Relaxed surfaces of Li2MgNi3O8 (P4332)

Miller indices refer to the conventional cell with roughly a = 8.0 Å. A slab's termination, or an adsorbate's site, needn't be the most stable one. Unless it was free, the lattice is the bulk crystal's, which may come from another functional.

A (100) slab with H added as an adsorbate (HLi16Mg8Ni24O64, net moment 1 μB), relaxed in r2SCAN with the first 58 atoms held:
113
Lattice="8.0392 0 0 0 16.0785 0 0 0 22.4225" pbc="T T F"
Li 6.588 10.925 6.515
Li 2.853 14.877 6.503
O 4.99 6.815 6.71
O 4.941 14.837 6.715
O 6.709 12.958 6.83
O 2.848 1.191 6.944
O 1.136 2.833 6.881
O 4.718 3.203 6.889
O 6.69 5.043 6.894
O 1.07 10.97 6.897
O 4.729 11.209 6.943
Ni 2.937 3.043 7.034
O 3.007 4.908 7.021
Ni 4.934 5.076 6.989
Mg 6.945 7.006 6.978
O 2.778 9.335 6.986
O 3.029 13.002 7.018
Ni 4.932 13.071 7.002
Mg 6.95 14.976 6.992
Ni 1.039 1.081 7.121
O 0.962 7.337 7.111
Ni 0.989 9.171 7.14
Ni 2.877 11.109 7.061
O 1.013 15.274 7.073
O 7.225 0.988 7.208
O 7.168 9.125 7.152
Li 3.99 8.009 7.732
Li 7.991 4.027 7.754
Li 4.227 0.135 7.861
Li 0.036 12.171 7.998
O 2.977 3.232 8.822
O 4.797 5.02 8.778
O 4.83 13.056 8.786
O 0.952 0.888 8.918
Mg 5.087 2.989 8.859
Ni 2.942 5.082 8.887
O 1.089 5.258 8.921
O 0.885 8.98 8.933
O 2.933 11.298 8.861
Ni 2.987 13.141 8.913
Ni 7.126 0.969 9.045
O 2.89 6.95 9.018
Ni 1.013 7.101 8.953
O 7.213 7.21 8.987
Ni 7.043 9.057 9.034
Mg 4.968 11.012 8.979
O 1.155 13.291 9.003
O 2.958 15.004 8.964
Ni 1.076 15.112 8.951
O 7.27 15.189 9.002
O 5.297 0.973 9.123
O 5.209 9.005 9.101
O 7.097 2.827 9.171
O 6.993 10.917 9.161
Li 6.023 6.014 9.858
Li 6.055 14.038 9.927
Li 2.035 2.04 9.996
Li 2.003 10.065 10.065
O 2.983 5.162 10.755
O 1.185 7.063 10.816
O 3.073 13.239 10.754
O 1.272 15.102 10.8
O 3.251 0.88 10.918
O 5.176 2.788 10.921
Ni 3.035 7.019 10.897
O 4.894 7.107 10.949
O 6.904 9.121 10.902
Ni 3.111 15.107 10.882
Ni 5.097 0.958 10.969
O 6.978 1.07 10.953
Ni 7.009 2.946 11.008
O 6.955 4.786 11.043
Mg 0.942 5.058 10.952
O 3.182 8.874 10.953
Ni 5.023 8.966 10.979
O 5.106 10.828 11.008
Ni 6.958 10.991 11.042
Mg 1.054 13.089 11.038
O 4.966 15.186 10.977
O 0.815 3.022 11.131
O 7 12.838 11.097
O 0.772 11.035 11.158
Li 4.102 3.917 11.964
Li 7.985 7.948 12.033
Li 0.197 15.959 12.058
Li 3.967 12.042 12.191
O 3.205 15.091 12.717
O 5.036 0.803 12.85
Ni 5.02 6.918 12.847
O 3.139 6.954 12.775
O 4.982 8.77 12.822
Ni 5.056 15.005 12.834
Mg 2.929 1.106 12.927
Ni 0.922 3.013 12.917
O 7.059 3.085 12.893
Ni 6.909 4.987 12.894
O 7.038 11.168 12.924
Ni 6.947 13.052 12.897
O 0.737 4.874 12.984
O 6.822 6.764 13.041
Mg 2.955 9.025 12.955
Ni 0.882 11.056 12.976
O 0.73 12.858 13.024
O 6.88 14.874 13.012
O 2.702 3.118 13.086
O 5.112 5.119 13.107
O 2.629 10.996 13.116
O 5.169 13.234 13.075
O 0.922 1.243 13.211
O 0.921 9.149 13.253
Li 6.868 1.246 13.42
Li 2.585 5.148 13.4
H 0.364 8.959 14.015

A (100) slab with H added as an adsorbate (HLi16Mg8Ni24O64, net moment 1 μB), relaxed in r2SCAN with the first 58 atoms held:
113
Lattice="8.0392 0 0 0 16.0785 0 0 0 22.4225" pbc="T T F"
Li 6.588 10.925 6.515
Li 2.853 14.877 6.503
O 4.99 6.815 6.71
O 4.941 14.837 6.715
O 6.709 12.958 6.83
O 2.848 1.191 6.944
O 1.136 2.833 6.881
O 4.718 3.203 6.889
O 6.69 5.043 6.894
O 1.07 10.97 6.897
O 4.729 11.209 6.943
Ni 2.937 3.043 7.034
O 3.007 4.908 7.021
Ni 4.934 5.076 6.989
Mg 6.945 7.006 6.978
O 2.778 9.335 6.986
O 3.029 13.002 7.018
Ni 4.932 13.071 7.002
Mg 6.95 14.976 6.992
Ni 1.039 1.081 7.121
O 0.962 7.337 7.111
Ni 0.989 9.171 7.14
Ni 2.877 11.109 7.061
O 1.013 15.274 7.073
O 7.225 0.988 7.208
O 7.168 9.125 7.152
Li 3.99 8.009 7.732
Li 7.991 4.027 7.754
Li 4.227 0.135 7.861
Li 0.036 12.171 7.998
O 2.977 3.232 8.822
O 4.797 5.02 8.778
O 4.83 13.056 8.786
O 0.952 0.888 8.918
Mg 5.087 2.989 8.859
Ni 2.942 5.082 8.887
O 1.089 5.258 8.921
O 0.885 8.98 8.933
O 2.933 11.298 8.861
Ni 2.987 13.141 8.913
Ni 7.126 0.969 9.045
O 2.89 6.95 9.018
Ni 1.013 7.101 8.953
O 7.213 7.21 8.987
Ni 7.043 9.057 9.034
Mg 4.968 11.012 8.979
O 1.155 13.291 9.003
O 2.958 15.004 8.964
Ni 1.076 15.112 8.951
O 7.27 15.189 9.002
O 5.297 0.973 9.123
O 5.209 9.005 9.101
O 7.097 2.827 9.171
O 6.993 10.917 9.161
Li 6.023 6.014 9.858
Li 6.055 14.038 9.927
Li 2.035 2.04 9.996
Li 2.003 10.065 10.065
O 2.973 5.166 10.756
O 1.187 7.077 10.822
O 3.064 13.244 10.751
O 1.262 15.113 10.802
O 3.255 0.882 10.913
O 5.175 2.78 10.921
Ni 3.029 7.023 10.893
O 3.2 8.874 10.938
O 6.922 9.123 10.903
Ni 3.112 15.114 10.886
O 4.956 15.172 10.95
Ni 5.099 0.94 10.965
O 6.979 1.06 10.955
Ni 7.004 2.938 11.008
O 6.947 4.779 11.04
Mg 0.934 5.068 10.952
O 4.903 7.102 10.969
Ni 5.038 8.965 10.972
O 5.121 10.815 10.999
Ni 6.971 10.991 11.041
Mg 1.05 13.108 11.042
O 0.812 3.025 11.134
O 0.787 11.069 11.136
O 6.978 12.838 11.136
Li 4.084 3.912 11.941
Li 3.937 12.013 11.992
Li 0.187 15.917 12.106
Li 7.997 8.049 12.212
O 3.191 15.13 12.731
Ni 5.014 6.909 12.813
O 3.141 6.962 12.768
O 4.995 8.757 12.814
O 5.042 0.799 12.853
Mg 2.921 1.121 12.915
Ni 0.911 3.014 12.919
O 7.049 3.081 12.896
Ni 6.896 4.976 12.883
Mg 2.968 9.066 12.945
Ni 0.941 11.01 12.937
O 7.07 11.147 12.92
Ni 6.976 13.012 12.935
Ni 5.018 15.028 12.908
O 0.719 4.873 12.982
O 6.8 6.749 13.003
O 0.709 12.89 13.024
O 2.692 3.126 13.085
O 5.088 5.115 13.073
O 2.704 11.052 13.051
O 5.058 13.118 13.115
O 6.837 14.823 13.119
O 0.912 1.245 13.218
O 1.003 9.28 13.214
Li 6.861 1.255 13.425
Li 2.58 5.153 13.4
H 4.748 12.836 13.986
